Relaxed surfaces of La2In3Bi3 (Pmmm)

Miller indices refer to the conventional cell with roughly a = 4.9 Å, b = 5.0 Å, c = 9.7 Å. A slab's termination, or an adsorbate's site, needn't be the most stable one. Unless it was free, the lattice is the bulk crystal's, which may come from another functional.

A (112) slab (9 Bi, 9 In and 6 La atoms), relaxed in RPBE:
24
Lattice="7.1062 0 0 -0.1659 12.0812 0 0 0 21.5346" pbc="T T F"
Bi 1.923 3.015 7.646
Bi 5.406 3.024 7.7
In 0.027 0.076 7.83
In 3.634 6.154 7.852
In 5.208 8.95 7.939
Bi 1.664 8.974 7.853
La 0.106 5.908 8.037
La 3.419 12.054 8.145
La 3.625 3.761 10.659
In 0.127 3.873 10.713
Bi 1.901 0.819 10.767
Bi 5.454 0.819 10.767
In 1.818 6.859 10.767
Bi 5.371 6.859 10.767
In 3.509 9.845 10.822
La 0.011 9.957 10.876
La 0.217 1.664 13.389
La 3.53 7.81 13.498
In 5.535 4.769 13.595
In 3.775 1.561 13.704
Bi 1.972 4.744 13.681
In 0.002 7.565 13.683
Bi 5.337 10.695 13.834
Bi 1.713 10.703 13.889

A (112) slab with N added as an adsorbate (9 Bi, 9 In, 6 La and 1 N atoms), relaxed in RPBE with the first 16 atoms held:
25
Lattice="7.1062 0 0 -0.1659 12.0812 0 0 0 21.5346" pbc="T T F"
Bi 1.923 3.015 6.396
Bi 5.406 3.024 6.45
In 0.027 0.076 6.58
In 3.634 6.154 6.602
Bi 1.664 8.974 6.603
In 5.208 8.95 6.689
La 0.106 5.908 6.787
La 3.419 12.054 6.895
La 3.625 3.761 9.409
Bi 1.901 0.819 9.517
Bi 5.454 0.819 9.517
In 0.127 3.873 9.463
In 1.818 6.859 9.517
Bi 5.371 6.859 9.517
In 3.509 9.845 9.572
La 0.011 9.957 9.626
La 0.176 1.718 12.113
Bi 2.007 4.656 12.381
In 3.708 1.502 12.476
La 3.754 7.678 12.468
Bi 5.361 10.789 12.53
In 5.605 4.622 12.565
In 0.231 7.57 12.59
Bi 1.727 10.768 12.605
N 5.475 6.661 13.265

A (112) slab with N added as an adsorbate (9 Bi, 9 In, 6 La and 1 N atoms), relaxed in RPBE with the first 16 atoms held:
25
Lattice="7.1062 0 0 -0.1659 12.0812 0 0 0 21.5346" pbc="T T F"
Bi 1.923 3.015 6.396
Bi 5.406 3.024 6.45
In 0.027 0.076 6.58
In 3.634 6.154 6.602
Bi 1.664 8.974 6.603
In 5.208 8.95 6.689
La 0.106 5.908 6.787
La 3.419 12.054 6.895
La 3.625 3.761 9.409
Bi 1.901 0.819 9.517
Bi 5.454 0.819 9.517
In 0.127 3.873 9.463
In 1.818 6.859 9.517
Bi 5.371 6.859 9.517
In 3.509 9.845 9.572
La 0.011 9.957 9.626
N 6.952 3.783 11.829
La 0.1 1.627 12.264
La 3.501 7.76 12.251
In 3.676 1.404 12.462
Bi 2.175 4.538 12.453
In 5.43 5.111 12.52
In 0.038 7.739 12.472
Bi 5.362 10.537 12.629
Bi 1.699 10.633 12.688

A (112) slab with N added as an adsorbate (9 Bi, 9 In, 6 La and 1 N atoms), relaxed in RPBE with the first 16 atoms held:
25
Lattice="7.1062 0 0 -0.1659 12.0812 0 0 0 21.5346" pbc="T T F"
Bi 1.923 3.015 6.396
Bi 5.406 3.024 6.45
In 0.027 0.076 6.58
In 3.634 6.154 6.602
Bi 1.664 8.974 6.603
In 5.208 8.95 6.689
La 0.106 5.908 6.787
La 3.419 12.054 6.895
La 3.625 3.761 9.409
Bi 1.901 0.819 9.517
Bi 5.454 0.819 9.517
In 0.127 3.873 9.463
In 1.818 6.859 9.517
Bi 5.371 6.859 9.517
In 3.509 9.845 9.572
La 0.011 9.957 9.626
N 4.868 3.152 11.788
La 6.787 2.012 12.15
La 3.392 7.97 12.281
Bi 1.512 5.086 12.42
Bi 5.115 10.894 12.515
In 5.17 5.191 12.567
In 6.934 7.973 12.627
Bi 1.512 10.829 12.587
In 3.123 2.091 12.707
